Relaxed structures: P63/mmc Ti(10-10) on Pnma Sr2Sn(100)

4 cells of Ti(10-10) on 1 of Sr2Sn(100), with [1-21-3] along [010]; the film is strained by +4.0% and −4.7% in the plane and +0.8% along its normal. The learned potential PET-MAD placed the film on the substrate, for up to three pairs of terminations. DFT then relaxed up to 6 Å on each side of the interface, with the rest of the substrate held and the rest of the film rigid, and the same atoms of each slab alone.

The interface (Sn12Sr24Ti40), relaxed in r2SCAN+rVV10:
76
Lattice="5.3505 0 0 0 10.0776 0 0 0 50.4" pbc="T T F"
Sr 1.34 8.2 7.075
Sr 1.336 4.123 7.557
Sn 4.017 6.237 8.343
Sn 1.341 1.127 8.793
Sr 4.016 9.497 9.511
Sr 4.018 3.242 10.483
Sr 1.345 6.861 10.937
Sr 1.338 0.743 12.102
Sn 1.338 3.962 12.9
Sn 4.013 9 12.88
Sr 4.013 5.782 13.678
Sr 4.013 1.824 14.808
Sr 1.338 8.253 15.166
Sr 1.338 4.296 16.296
Sn 1.338 1.077 17.094
Sn 4.013 6.116 17.074
Sr 4.013 9.335 17.872
Sr 4.013 3.214 19.002
Sr 1.338 6.863 19.36
Sr 1.338 0.743 20.49
Sn 1.338 3.962 21.288
Sn 4.013 9 21.268
Sr 4.013 5.782 22.066
Sr 4.013 1.824 23.196
Sr 1.338 8.253 23.554
Sr 1.338 4.296 24.684
Sn 1.338 1.077 25.482
Sn 4.013 6.116 25.462
Sr 4.02 9.321 26.321
Sr 4.005 3.142 27.16
Sr 1.424 6.841 27.78
Sr 1.254 0.513 29.089
Sn 1.325 3.891 29.513
Sn 3.959 8.919 29.675
Sr 4.248 5.791 30.275
Sr 3.754 2.23 30.655
Ti 1.738 5.204 32.429
Ti 2.964 7.942 32.357
Ti 4.728 9.981 32.436
Ti 0.743 2.687 32.503
Ti 1.947 0.242 33.373
Ti 0.426 7.62 33.39
Ti 4.484 5.17 33.505
Ti 3.21 2.762 33.607
Ti 5.242 1.415 34.896
Ti 2.502 6.479 34.912
Ti 3.858 8.967 34.937
Ti 1.169 3.991 34.971
Ti 1.177 8.999 35.837
Ti 2.511 1.451 35.928
Ti 5.197 6.473 35.941
Ti 3.851 3.954 35.987
Ti 4.525 0.178 37.529
Ti 0.512 2.698 37.529
Ti 1.85 5.217 37.529
Ti 3.188 7.737 37.529
Ti 1.852 0.183 38.445
Ti 3.189 2.702 38.445
Ti 4.527 5.222 38.445
Ti 0.514 7.741 38.445
Ti 5.19 1.439 40.075
Ti 1.177 3.958 40.075
Ti 2.515 6.478 40.075
Ti 3.852 8.997 40.075
Ti 2.516 1.443 40.989
Ti 3.853 3.962 40.989
Ti 5.191 6.482 40.989
Ti 1.178 9.001 40.989
Ti 4.515 0.167 42.514
Ti 0.502 2.686 42.514
Ti 1.84 5.206 42.514
Ti 3.178 7.725 42.514
Ti 1.838 0.18 43.385
Ti 3.175 2.699 43.385
Ti 4.513 5.219 43.385
Ti 0.5 7.738 43.385

The strained slab of P63/mmc Ti(10-10) alone (Ti40), relaxed in r2SCAN+rVV10:
40
Lattice="5.3505 0 0 0 10.0776 0 0 0 24" pbc="T T F"
Ti 4.387 0.344 6.531
Ti 0.611 2.559 6.529
Ti 1.714 5.382 6.531
Ti 3.287 7.597 6.53
Ti 1.805 0.166 7.462
Ti 3.2 2.734 7.462
Ti 4.482 5.205 7.462
Ti 0.526 7.772 7.462
Ti 1.166 3.967 8.906
Ti 3.841 9.006 8.905
Ti 5.179 1.449 8.962
Ti 2.504 6.487 8.962
Ti 2.506 1.447 9.896
Ti 5.181 6.487 9.896
Ti 3.843 3.967 9.963
Ti 1.168 9.006 9.963
Ti 4.51 0.186 11.544
Ti 0.497 2.706 11.544
Ti 1.835 5.225 11.544
Ti 3.173 7.745 11.544
Ti 1.836 0.191 12.46
Ti 3.174 2.71 12.46
Ti 4.512 5.229 12.46
Ti 0.499 7.749 12.46
Ti 5.175 1.447 14.09
Ti 1.162 3.966 14.09
Ti 2.499 6.486 14.09
Ti 3.837 9.005 14.09
Ti 2.501 1.451 15.004
Ti 3.838 3.97 15.004
Ti 5.176 6.49 15.004
Ti 1.163 9.009 15.004
Ti 4.5 0.175 16.529
Ti 0.487 2.694 16.529
Ti 1.825 5.214 16.529
Ti 3.162 7.733 16.529
Ti 1.823 0.188 17.399
Ti 3.16 2.707 17.399
Ti 4.498 5.227 17.399
Ti 0.485 7.746 17.399
